Relaxed structures: Rb2AsH

In Rb2AsH, one Rb atom in 16 was replaced by K, Sr or Cs. All runs used one cell of 32 atoms, in which the atoms and the lattice relaxed.

Rb2AsH (Cmcm), relaxed in r2SCAN (our DFT code):
{"group": "Cmcm", "cell": {"a": 8.512, "b": 7.988, "c": 8.509}, "sites": [["As", "4c", 0, 0.2537, 0.25], ["H", "4c", 0, 0.0606, 0.25], ["Rb", "8e", 0.2486, 0, 0]]}

Rb2AsH (Cmcm), relaxed in PBEsol (our DFT code):
{"group": "Cmcm", "cell": {"a": 8.42, "b": 7.872, "c": 8.419}, "sites": [["As", "4c", 0, 0.2545, 0.25], ["H", "4c", 0, 0.0569, 0.25], ["Rb", "8e", 0.2487, 0, 0]]}

Rb2AsH (Cmcm), relaxed in vdW-DF3-opt2 (Quantum ESPRESSO):
{"group": "Cmcm", "cell": {"a": 8.418, "b": 7.873, "c": 8.414}, "sites": [["As", "4c", 0, 0.2539, 0.25], ["H", "4c", 0, 0.0563, 0.25], ["Rb", "8e", 0.249, 0, 0]]}

Rb2AsH (Cmcm), relaxed in r2SCAN+D3(BJ) (our DFT code):
{"group": "Cmcm", "cell": {"a": 8.439, "b": 7.895, "c": 8.437}, "sites": [["As", "4c", 0, 0.2527, 0.25], ["H", "4c", 0, 0.0574, 0.25], ["Rb", "8e", 0.2494, 0, 0]]}

Rb2AsH (Cmcm), relaxed in HSE06 (VASP):
{"group": "Cmcm", "cell": {"a": 8.531, "b": 7.989, "c": 8.529}, "sites": [["As", "4c", 0, 0.2548, 0.25], ["H", "4c", 0, 0.061, 0.25], ["Rb", "8e", 0.2484, 0, 0]]}

K substituting for Rb in Rb2AsH (Cmcm), 1 in 16, relaxed in r2SCAN (our DFT code):
32
Lattice="0 7.962 -8.4831 0 -7.9707 -8.4911 -8.4902 -7.9663 -0.004" pbc="T T T"
H -8.486 -7.522 -14.858
H -4.24 -3.517 -14.852
Rb -6.373 -7.97 -12.742
Rb -6.355 -3.99 -12.733
Rb -2.13 -3.99 -12.733
Rb -2.108 -0.015 -12.734
As -8.488 -9.994 -10.614
H -8.487 -8.452 -10.613
As -4.246 -6.004 -10.609
H -4.24 -4.462 -10.614
As -8.456 -1.998 -10.575
As -4.257 1.926 -10.596
Rb -6.356 -11.965 -8.492
Rb -6.378 -7.971 -8.491
Rb -2.104 -7.971 -8.491
Rb -6.356 -3.976 -8.49
Rb -2.132 -3.986 -8.491
K -6.395 -0.004 -8.487
Rb -2.119 -0.004 -8.487
Rb -2.132 3.977 -8.483
As -8.456 -13.943 -6.407
As -4.246 -9.937 -6.373
H -8.487 -7.489 -6.369
As -8.488 -5.947 -6.368
H -4.286 -3.477 -6.406
As -4.257 -1.935 -6.378
Rb -6.373 -7.971 -4.24
Rb -6.359 -3.985 -4.246
Rb -2.136 -3.985 -4.246
Rb -2.108 0.006 -4.24
H -8.486 -8.419 -2.124
H -4.286 -4.494 -2.085

K substituting for Rb in Rb2AsH (Cmcm), 1 in 16, relaxed in PBEsol (our DFT code):
32
Lattice="0 7.8483 -8.3965 0 -7.8537 -8.4015 -8.4004 -7.851 -0.0025" pbc="T T T"
H -8.396 -7.439 -14.703
H -4.196 -3.493 -14.698
Rb -6.306 -7.852 -12.609
Rb -6.288 -3.93 -12.6
Rb -2.108 -3.93 -12.6
Rb -2.086 -0.012 -12.601
As -8.398 -9.854 -10.503
H -8.397 -8.299 -10.5
As -4.201 -5.922 -10.498
H -4.196 -4.366 -10.502
As -8.371 -1.976 -10.469
As -4.21 1.895 -10.487
Rb -6.29 -11.791 -8.401
Rb -6.309 -7.854 -8.402
Rb -2.082 -7.854 -8.402
Rb -6.29 -3.916 -8.402
Rb -2.109 -3.927 -8.402
K -6.323 -0.003 -8.399
Rb -2.097 -0.003 -8.399
Rb -2.109 3.922 -8.396
As -8.371 -13.732 -6.334
As -4.201 -9.785 -6.305
H -8.397 -7.409 -6.303
As -8.398 -5.853 -6.3
H -4.24 -3.456 -6.339
As -4.21 -1.9 -6.311
Rb -6.306 -7.855 -4.194
Rb -6.291 -3.927 -4.201
Rb -2.113 -3.927 -4.201
Rb -2.086 0.007 -4.197
H -8.396 -8.269 -2.1
H -4.24 -4.398 -2.063

K substituting for Rb in Rb2AsH (Cmcm), 1 in 16, relaxed in r2SCAN+D3(BJ) (our DFT code):
32
Lattice="0 7.8685 -8.4113 0 -7.8788 -8.4209 -8.4178 -7.8737 -0.0048" pbc="T T T"
As -8.384 -5.922 -14.766
H -8.414 -7.462 -14.735
H -4.204 -3.504 -14.727
Rb -6.312 -7.878 -12.635
Rb -6.309 -3.945 -12.627
Rb -2.105 -3.945 -12.627
Rb -2.096 -0.016 -12.628
As -8.414 -9.87 -10.526
H -8.416 -8.329 -10.524
As -4.209 -5.926 -10.521
H -4.204 -4.386 -10.526
As -8.384 -1.968 -10.487
As -4.221 1.909 -10.506
Rb -6.308 -11.826 -8.422
Rb -6.316 -7.879 -8.421
Rb -2.093 -7.879 -8.421
Rb -6.308 -3.932 -8.42
Rb -2.107 -3.94 -8.419
K -6.334 -0.005 -8.416
Rb -2.105 -0.005 -8.416
Rb -2.107 3.93 -8.414
H -4.252 -3.461 -6.355
As -4.209 -9.831 -6.321
H -8.416 -7.428 -6.318
As -8.414 -5.887 -6.315
As -4.221 -1.92 -6.326
Rb -6.312 -7.879 -4.206
Rb -6.309 -3.939 -4.21
Rb -2.112 -3.939 -4.21
Rb -2.096 0.006 -4.204
H -8.414 -8.296 -2.107
H -4.252 -4.418 -2.066

K substituting for Rb in Rb2AsH (Cmcm), 1 in 16, relaxed in HSE06 (VASP):
32
Lattice="0 7.9622 -8.5044 0 -7.9699 -8.5115 -8.5098 -7.9661 -0.0036" pbc="T T T"
H -8.505 -7.517 -14.894
H -4.25 -3.513 -14.888
Rb -6.39 -7.969 -12.776
Rb -6.367 -3.989 -12.764
Rb -2.138 -3.989 -12.764
Rb -2.111 -0.015 -12.764
As -8.508 -10.003 -10.64
H -8.506 -8.455 -10.638
As -4.255 -6.013 -10.635
H -4.25 -4.464 -10.64
As -8.48 -2.008 -10.605
As -4.266 1.919 -10.622
Rb -6.369 -11.967 -8.512
Rb -6.395 -7.97 -8.512
Rb -2.104 -7.97 -8.512
Rb -6.369 -3.973 -8.511
Rb -2.139 -3.986 -8.512
K -6.406 -0.004 -8.508
Rb -2.123 -0.004 -8.508
Rb -2.139 3.979 -8.504
As -8.48 -13.932 -6.418
As -4.255 -9.927 -6.388
H -8.506 -7.485 -6.385
As -8.508 -5.937 -6.383
H -4.296 -3.475 -6.421
As -4.266 -1.927 -6.394
Rb -6.372 -3.985 -4.256
Rb -2.143 -3.985 -4.256
Rb -2.111 0.008 -4.252
Rb -6.39 -7.971 -4.247
H -8.505 -8.423 -2.129
H -4.296 -4.495 -2.091

Sr substituting for Rb in Rb2AsH (Cmcm), 1 in 16, spin-polarized, relaxed in r2SCAN (our DFT code):
32
Lattice="0 7.8919 -8.3912 0 -8.0639 -8.5506 -8.4786 -7.9779 -0.0797" pbc="T T T"
As -8.181 -6.299 -15.146
H -4.228 -3.695 -14.85
As -4.243 -2.148 -14.822
H -0.003 0.191 -14.786
Rb -6.303 -8.127 -12.686
Rb -6.354 -4.118 -12.746
Rb -2.121 -4.118 -12.746
Rb -2.134 -0.183 -12.726
H -8.473 -8.578 -10.702
As -4.243 -6.088 -10.67
H -4.228 -4.541 -10.642
As -0.022 -2.143 -10.606
As -4.349 1.664 -10.43
As -8.181 -1.937 -10.347
Rb -6.327 -11.952 -8.585
Rb -6.338 -8.064 -8.551
Rb -2.176 -8.064 -8.551
Rb -6.327 -4.176 -8.516
Rb -2.161 -4.097 -8.518
Sr -6.318 -0.086 -8.471
Rb -1.988 -0.086 -8.471
Rb -2.161 3.925 -8.424
H -4.419 -3.381 -6.551
As -4.349 -1.836 -6.512
H -8.473 -7.55 -6.399
As -0.022 1.971 -6.336
Rb -6.303 -8 -4.415
Rb -6.381 -4.032 -4.275
Rb -2.297 -4.032 -4.275
Rb -2.134 0.011 -4.216
H -0.003 -0.363 -2.156
H -4.419 -4.683 -1.999

Sr substituting for Rb in Rb2AsH (Cmcm), 1 in 16, spin-polarized, relaxed in PBEsol (our DFT code):
32
Lattice="0 7.7754 -8.299 0 -7.9401 -8.4521 -8.3814 -7.8577 -0.0766" pbc="T T T"
As -8.116 -6.194 -14.963
H -8.369 -7.713 -14.709
H -4.18 -3.664 -14.685
As -4.195 -2.103 -14.663
Rb -6.277 -4.052 -12.602
Rb -2.097 -4.052 -12.602
Rb -2.105 -0.185 -12.576
Rb -6.238 -7.993 -12.548
H -8.38 -8.414 -10.574
As -4.195 -6.002 -10.54
H -4.18 -4.441 -10.518
As -0.01 -2.114 -10.486
As -4.298 1.647 -10.332
As -8.116 -1.911 -10.24
Rb -6.257 -11.779 -8.481
Rb -6.279 -7.94 -8.452
Rb -2.149 -7.94 -8.452
Rb -6.257 -4.102 -8.423
Rb -2.131 -4.025 -8.427
Sr -6.258 -0.082 -8.376
Rb -1.978 -0.082 -8.376
Rb -2.131 3.86 -8.324
H -4.362 -3.375 -6.471
As -4.298 -1.811 -6.419
H -8.38 -7.466 -6.33
As -0.01 1.949 -6.265
Rb -6.238 -7.887 -4.356
Rb -6.315 -3.97 -4.226
Rb -2.233 -3.97 -4.226
Rb -2.105 0.02 -4.175
H -8.369 -8.167 -2.195
H -4.362 -4.565 -1.981

Sr substituting for Rb in Rb2AsH (Cmcm), 1 in 16, spin-polarized, relaxed in r2SCAN+D3(BJ) (our DFT code):
32
Lattice="0 7.7838 -8.3142 0 -7.9586 -8.4769 -8.3961 -7.8712 -0.0814" pbc="T T T"
As -8.126 -6.217 -14.994
H -8.394 -7.716 -14.735
H -4.187 -3.677 -14.72
As -4.2 -2.131 -14.689
Rb -6.235 -8.021 -12.572
Rb -6.303 -4.067 -12.634
Rb -2.088 -4.067 -12.634
Rb -2.12 -0.176 -12.614
H -8.391 -8.437 -10.61
As -4.2 -6.003 -10.579
H -4.187 -4.457 -10.548
As -0.021 -2.109 -10.515
As -8.126 -1.917 -10.274
As -4.304 1.656 -10.344
Rb -6.271 -11.791 -8.511
Rb -6.279 -7.959 -8.477
Rb -2.165 -7.959 -8.477
Rb -6.271 -4.126 -8.443
Rb -2.136 -4.042 -8.439
Sr -6.264 -0.087 -8.396
Rb -1.974 -0.087 -8.396
Rb -2.136 3.867 -8.352
H -4.366 -3.38 -6.484
As -4.304 -1.831 -6.448
H -8.391 -7.48 -6.344
As -0.021 1.934 -6.276
Rb -6.235 -7.897 -4.381
Rb -6.316 -3.979 -4.238
Rb -2.238 -3.979 -4.238
Rb -2.12 0.001 -4.177
H -8.394 -8.202 -2.219
H -4.366 -4.578 -1.993

Sr substituting for Rb in Rb2AsH (Cmcm), 1 in 16, spin-polarized, relaxed in HSE06 (VASP):
32
Lattice="0 7.9074 -8.4202 0 -8.0669 -8.568 -8.5006 -7.9871 -0.0739" pbc="T T T"
As -8.202 -6.289 -15.185
H -4.236 -3.685 -14.887
As -4.253 -2.133 -14.864
H -0.022 0.215 -14.807
Rb -6.363 -4.113 -12.778
Rb -2.129 -4.113 -12.778
Rb -6.326 -8.125 -12.722
Rb -2.146 -0.186 -12.748
H -8.492 -8.588 -10.725
As -4.253 -6.094 -10.693
H -4.236 -4.542 -10.669
As -0.016 -2.15 -10.633
As -4.356 1.655 -10.457
As -8.202 -1.938 -10.371
Rb -6.341 -11.962 -8.598
Rb -6.346 -8.067 -8.568
Rb -2.174 -8.067 -8.568
Rb -6.341 -4.172 -8.538
Rb -2.161 -4.094 -8.54
Sr -6.336 -0.08 -8.494
Rb -1.99 -0.08 -8.494
Rb -2.161 3.935 -8.449
H -4.445 -3.363 -6.568
As -4.356 -1.815 -6.532
H -8.492 -7.545 -6.411
As -0.016 1.991 -6.355
Rb -6.326 -8.009 -4.414
Rb -6.396 -4.033 -4.284
Rb -2.282 -4.033 -4.284
Rb -2.146 0.026 -4.24
H -0.022 -0.374 -2.181
H -4.445 -4.703 -2

Cs substituting for Rb in Rb2AsH (Cmcm), 1 in 16, relaxed in r2SCAN (our DFT code):
32
Lattice="0 8.0235 -8.541 0 -8.0128 -8.5311 -8.5384 -8.0181 0.0049" pbc="T T T"
H -4.277 -3.5 -14.939
H -0.013 0.531 -14.928
Rb -6.424 -8.017 -12.791
Rb -6.394 -4.001 -12.802
Rb -2.152 -4.001 -12.802
Rb -2.132 0.02 -12.798
As -4.271 -6.045 -10.672
H -4.277 -4.503 -10.664
As -0.007 -2.025 -10.668
H -0.007 -0.482 -10.669
Rb -6.396 -12.009 -8.528
Rb -6.418 -8.013 -8.531
Rb -2.13 -8.013 -8.531
Rb -6.396 -4.016 -8.534
Rb -2.151 -4.01 -8.533
Cs -6.386 0.005 -8.536
Rb -2.117 0.005 -8.536
Rb -2.151 4.021 -8.539
As -4.271 -9.98 -6.39
As -0.037 -5.952 -6.36
As -4.262 -2.021 -6.393
H -0.007 0.493 -6.403
As -0.007 2.036 -6.405
H -4.192 -3.56 -6.323
Rb -6.424 -8.009 -4.271
Rb -6.392 -4.006 -4.266
Rb -2.133 -4.006 -4.266
Rb -2.132 -0.009 -4.274
H -4.192 -4.453 -2.209
As -0.037 -2.061 -2.172
As -4.262 -5.991 -2.138
H -0.013 -0.52 -2.145

Cs substituting for Rb in Rb2AsH (Cmcm), 1 in 16, relaxed in PBEsol (our DFT code):
32
Lattice="0 7.9003 -8.4461 0 -7.8926 -8.439 -8.4437 -7.8964 0.0036" pbc="T T T"
H -4.227 -3.48 -14.775
H -0.01 0.488 -14.768
Rb -6.351 -7.896 -12.652
Rb -6.324 -3.942 -12.662
Rb -2.126 -3.942 -12.662
Rb -2.109 0.016 -12.657
As -4.223 -5.961 -10.557
As -0.005 -2.003 -10.551
H -0.005 -0.447 -10.551
H -4.227 -4.405 -10.549
Rb -6.326 -11.83 -8.436
Rb -6.345 -7.893 -8.439
Rb -2.11 -7.893 -8.439
Rb -6.326 -3.955 -8.442
Rb -2.127 -3.949 -8.442
Cs -6.323 0.004 -8.443
Rb -2.094 0.004 -8.443
Rb -2.127 3.956 -8.444
As -4.223 -9.824 -6.321
As -0.034 -5.857 -6.296
H -4.146 -3.532 -6.256
As -4.221 -1.98 -6.329
H -0.005 0.454 -6.334
As -0.005 2.011 -6.334
Rb -6.351 -7.889 -4.226
Rb -6.323 -3.946 -4.22
Rb -2.11 -3.946 -4.22
Rb -2.109 -0.008 -4.228
H -4.146 -4.361 -2.183
As -4.221 -5.912 -2.11
As -0.034 -2.036 -2.143
H -0.01 -0.481 -2.117

Cs substituting for Rb in Rb2AsH (Cmcm), 1 in 16, relaxed in vdW-DF3-opt2 (Quantum ESPRESSO):
32
Lattice="0 7.9033 -8.4421 0 -7.8956 -8.4349 -8.4421 -7.8995 0.0036" pbc="T T T"
H -4.231 -3.485 -14.771
H -0.009 0.484 -14.759
Rb -6.322 -3.944 -12.656
Rb -2.128 -3.944 -12.656
Rb -2.112 0.016 -12.651
Rb -6.347 -7.901 -12.648
As -4.222 -5.959 -10.552
H -4.231 -4.403 -10.541
As -0.009 -1.996 -10.548
H -0.008 -0.44 -10.549
Rb -6.328 -11.835 -8.435
Rb -6.343 -7.896 -8.435
Rb -2.109 -7.896 -8.435
Rb -6.328 -3.956 -8.435
Rb -2.123 -3.952 -8.44
Cs -6.309 0.004 -8.439
Rb -2.1 0.004 -8.439
Rb -2.123 3.96 -8.437
As -4.222 -9.832 -6.318
As -0.032 -5.865 -6.293
As -4.22 -1.995 -6.325
H -0.008 0.447 -6.328
As -0.009 2.003 -6.329
H -4.139 -3.546 -6.243
Rb -6.347 -7.89 -4.222
Rb -6.33 -3.948 -4.217
Rb -2.101 -3.948 -4.217
Rb -2.112 -0.008 -4.226
H -4.139 -4.35 -2.192
As -4.22 -5.901 -2.11
As -0.032 -2.031 -2.142
H -0.009 -0.476 -2.118

Cs substituting for Rb in Rb2AsH (Cmcm), 1 in 16, relaxed in r2SCAN+D3(BJ) (our DFT code):
32
Lattice="0 7.9302 -8.4696 0 -7.9202 -8.4603 -8.4664 -7.9252 0.0047" pbc="T T T"
H -4.242 -3.483 -14.817
H -0.012 0.499 -14.804
Rb -6.363 -7.926 -12.687
Rb -6.345 -3.955 -12.695
Rb -2.131 -3.955 -12.695
Rb -2.12 0.018 -12.69
As -4.235 -5.968 -10.584
H -4.242 -4.427 -10.574
As -0.009 -1.993 -10.58
H -0.007 -0.452 -10.581
Rb -6.349 -11.873 -8.459
Rb -6.359 -7.92 -8.46
Rb -2.118 -7.92 -8.46
Rb -6.349 -3.967 -8.462
Rb -2.125 -3.965 -8.464
Cs -6.322 0.005 -8.465
Rb -2.109 0.005 -8.465
Rb -2.125 3.975 -8.466
As -0.009 2.003 -6.35
As -4.235 -9.872 -6.336
As -0.036 -5.891 -6.308
H -4.155 -3.548 -6.268
As -4.225 -2.01 -6.339
H -0.007 0.462 -6.349
Rb -6.363 -7.915 -4.234
Rb -6.348 -3.96 -4.23
Rb -2.106 -3.96 -4.23
Rb -2.12 -0.008 -4.239
H -4.155 -4.372 -2.193
As -0.036 -2.029 -2.153
As -4.225 -5.91 -2.121
H -0.012 -0.489 -2.126

Cs substituting for Rb in Rb2AsH (Cmcm), 1 in 16, relaxed in HSE06 (VASP):
32
Lattice="0 8.0211 -8.5594 0 -8.0152 -8.5541 -8.5579 -8.0182 0.0027" pbc="T T T"
H -4.287 -3.501 -14.976
H -0.013 0.529 -14.963
Rb -6.44 -8.019 -12.82
Rb -6.408 -4.005 -12.834
Rb -2.158 -4.005 -12.834
Rb -2.135 0.016 -12.83
As -4.281 -6.057 -10.698
H -4.287 -4.508 -10.691
As -0.005 -2.037 -10.693
H -0.008 -0.489 -10.697
As -0.034 5.951 -10.733
Rb -6.407 -12.009 -8.553
Rb -6.435 -8.015 -8.554
Rb -2.137 -8.015 -8.554
Rb -6.407 -4.022 -8.555
Rb -2.159 -4.01 -8.553
Cs -6.413 0.003 -8.557
Rb -2.114 0.003 -8.557
Rb -2.159 4.016 -8.56
As -4.281 -9.974 -6.41
As -0.034 -5.945 -6.38
As -4.272 -2.009 -6.409
H -0.008 0.495 -6.417
As -0.005 2.043 -6.42
H -4.203 -3.553 -6.341
Rb -6.44 -8.011 -4.288
Rb -6.403 -4.008 -4.277
Rb -2.14 -4.008 -4.277
Rb -2.135 -0.01 -4.284
H -4.203 -4.462 -2.213
H -0.013 -0.523 -2.151
As -4.272 -6.006 -2.145
